Relaxed crystal structures

GaBN2 (I-42d), relaxed in r2SCAN:
{"group": "I-42d", "cell": {"a": 4.133, "c": 7.735}, "sites": [["Ga", "4a", 0, 0, 0], ["B", "4b", 0, 0, 0.5], ["N", "8d", 0.3168, 0.25, 0.125]]}

GaBN2 (P21), relaxed in r2SCAN:
{"group": "P2_1", "cell": {"a": 3.121, "b": 4.271, "c": 5.652, "beta": 82.45}, "sites": [["Ga", "2a", 0.2254, 0, 0.1503], ["N", "2a", 0.7283, 0.2845, 0.1501], ["B", "2a", 0.5853, 0.4396, 0.3831], ["N", "2a", 0.3907, 0.7465, 0.4019]]}

GaBN2 (P21), relaxed in r2SCAN:
{"group": "P2_1", "cell": {"a": 3.242, "b": 4.354, "c": 56.225, "beta": 90.86}, "sites": [["Ga", "2a", 0.7538, 0.5258, 0.0143], ["N", "2a", 0.2538, 0.7744, 0.0143], ["Ga", "2a", 0.2613, 0.0258, 0.0429], ["N", "2a", 0.7613, 0.2744, 0.0429], ["Ga", "2a", 0.7688, 0.5258, 0.0714], ["N", "2a", 0.2688, 0.7744, 0.0714], ["Ga", "2a", 0.2764, 0.0258, 0.1], ["N", "2a", 0.7764, 0.2744, 0.1], ["Ga", "2a", 0.7839, 0.5257, 0.1286], ["N", "2a", 0.2839, 0.7743, 0.1286], ["Ga", "2a", 0.2913, 0.0257, 0.1571], ["N", "2a", 0.7913, 0.2744, 0.1572], ["Ga", "2a", 0.7989, 0.5257, 0.1858], ["N", "2a", 0.2988, 0.7743, 0.1857], ["Ga", "2a", 0.306, 0.0262, 0.2142], ["N", "2a", 0.8063, 0.2743, 0.2144], ["Ga", "2a", 0.8153, 0.5247, 0.2431], ["N", "2a", 0.3133, 0.7725, 0.2425], ["Ga", "2a", 0.3334, 0, 0.2717], ["N", "2a", 0.8337, 0.2776, 0.2719], ["B", "2a", 0.7215, 0.433, 0.2946], ["N", "2a", 0.6009, 0.7499, 0.2953], ["B", "2a", 0.6739, 0.9178, 0.317], ["N", "2a", 0.7122, 0.2529, 0.3166], ["B", "2a", 0.6822, 0.4193, 0.3389], ["N", "2a", 0.6943, 0.7521, 0.3392], ["B", "2a", 0.6385, 0.9192, 0.3611], ["N", "2a", 0.6362, 0.2522, 0.361], ["B", "2a", 0.5606, 0.4192, 0.3827], ["N", "2a", 0.5655, 0.7522, 0.3828], ["B", "2a", 0.4708, 0.9192, 0.4042], ["N", "2a", 0.4715, 0.2523, 0.4042], ["B", "2a", 0.3706, 0.4192, 0.4256], ["N", "2a", 0.3709, 0.7523, 0.4256], ["B", "2a", 0.2663, 0.9192, 0.4469], ["N", "2a", 0.2667, 0.2523, 0.4469], ["B", "2a", 0.1603, 0.4192, 0.4681], ["N", "2a", 0.1603, 0.7523, 0.4681], ["B", "2a", 0.0535, 0.9192, 0.4894], ["N", "2a", 0.0536, 0.2523, 0.4894]]}

GaBN2 (Pm), relaxed in r2SCAN:
{"group": "Pm", "cell": {"a": 5.05, "b": 3.245, "c": 19.817, "beta": 89.84}, "sites": [["Ga", "1a", 0, 0, 0.011], ["N", "1a", 0.4, 0, 0.9949], ["Ga", "1b", 0.5183, 0.5, 0.045], ["N", "1b", 0.8968, 0.5, 0.0593], ["Ga", "1b", 0.0169, 0.5, 0.1495], ["N", "1b", 0.3995, 0.5, 0.1405], ["Ga", "1a", 0.5174, 0, 0.1873], ["N", "1a", 0.8993, 0, 0.1955], ["Ga", "1a", 0.0167, 0, 0.2879], ["N", "1a", 0.3993, 0, 0.2813], ["Ga", "1b", 0.5162, 0.5, 0.3264], ["N", "1b", 0.8988, 0.5, 0.3354], ["Ga", "1b", 0.0175, 0.5, 0.4294], ["N", "1b", 0.3967, 0.5, 0.4185], ["Ga", "1a", 0.5078, 0, 0.4631], ["N", "1a", 0.898, 0, 0.4772], ["N", "1a", 0.4245, 0, 0.5536], ["N", "1a", 0.9201, 0, 0.552], ["B", "1a", 0.1745, 0, 0.5867], ["B", "1a", 0.6695, 0, 0.589], ["N", "1a", 0.1693, 0, 0.6605], ["N", "1a", 0.6727, 0, 0.6617], ["B", "1a", 0.42, 0, 0.6964], ["B", "1a", 0.9213, 0, 0.6974], ["N", "1a", 0.4199, 0, 0.7695], ["N", "1a", 0.9198, 0, 0.7707], ["B", "1a", 0.1717, 0, 0.8057], ["B", "1a", 0.6673, 0, 0.8062], ["N", "1a", 0.1716, 0, 0.8787], ["N", "1a", 0.6653, 0, 0.8799], ["B", "1a", 0.4171, 0, 0.9186], ["B", "1a", 0.9185, 0, 0.913]]}

GaBN2 (Pna21), relaxed in r2SCAN:
{"group": "Pna2_1", "cell": {"a": 4.897, "b": 5.789, "c": 4.673}, "sites": [["Ga", "4a", 0.0919, 0.6229, 0.989], ["B", "4a", 0.0677, 0.1245, -0.009], ["N", "4a", 0.0495, 0.0933, 0.3322], ["N", "4a", 0.1145, 0.6563, 0.4008]]}

GaBN2 (Pm), relaxed in r2SCAN:
{"group": "Pm", "cell": {"a": 5.049, "b": 3.241, "c": 9.964, "beta": 89.77}, "sites": [["Ga", "1a", 0, 0, 0.0218], ["N", "1a", 0.3974, 0, 0.9861], ["Ga", "1b", 0.5174, 0.5, 0.0824], ["N", "1b", 0.8944, 0.5, 0.1208], ["Ga", "1b", 0.0176, 0.5, 0.3014], ["N", "1b", 0.3954, 0.5, 0.2688], ["Ga", "1a", 0.509, 0, 0.3593], ["N", "1a", 0.8968, 0, 0.3952], ["N", "1a", 0.4209, 0, 0.5411], ["N", "1a", 0.9155, 0, 0.5431], ["B", "1a", 0.1727, 0, 0.6085], ["B", "1a", 0.6622, 0, 0.6145], ["N", "1a", 0.1674, 0, 0.7555], ["N", "1a", 0.664, 0, 0.7607], ["B", "1a", 0.413, 0, 0.8345], ["B", "1a", 0.9169, 0, 0.8258]]}

GaBN2 (P21), relaxed in r2SCAN:
{"group": "P2_1", "cell": {"a": 3.231, "b": 4.355, "c": 33.594, "beta": 91.44}, "sites": [["Ga", "2a", 0.194, 0, 0.236], ["Ga", "2a", 0.2057, 0.9729, 0.3326], ["Ga", "2a", 0.2312, 0.9734, 0.4282], ["Ga", "2a", 0.2563, 0.9734, 0.524], ["Ga", "2a", 0.2814, 0.9733, 0.6197], ["Ga", "2a", 0.3056, 0.9743, 0.7155], ["B", "2a", 0.0505, 0.5793, 0.9822], ["B", "2a", 0.1524, 0.0792, 0.9466], ["B", "2a", 0.2481, 0.5793, 0.9108], ["B", "2a", 0.3403, 0.0792, 0.8749], ["B", "2a", 0.4227, 0.0647, 0.8017], ["B", "2a", 0.4382, 0.5809, 0.8391], ["N", "2a", 0.0512, 0.2462, 0.9822], ["N", "2a", 0.1508, 0.7462, 0.9466], ["N", "2a", 0.193, 0.2257, 0.2852], ["N", "2a", 0.2186, 0.2242, 0.3804], ["N", "2a", 0.2437, 0.2242, 0.4761], ["N", "2a", 0.253, 0.2463, 0.9109], ["N", "2a", 0.2689, 0.2241, 0.5718], ["N", "2a", 0.2942, 0.2242, 0.6676], ["N", "2a", 0.308, 0.2209, 0.7635], ["N", "2a", 0.3423, 0.7461, 0.875], ["N", "2a", 0.4064, 0.246, 0.8383], ["N", "2a", 0.4486, 0.2487, 0.1962]]}
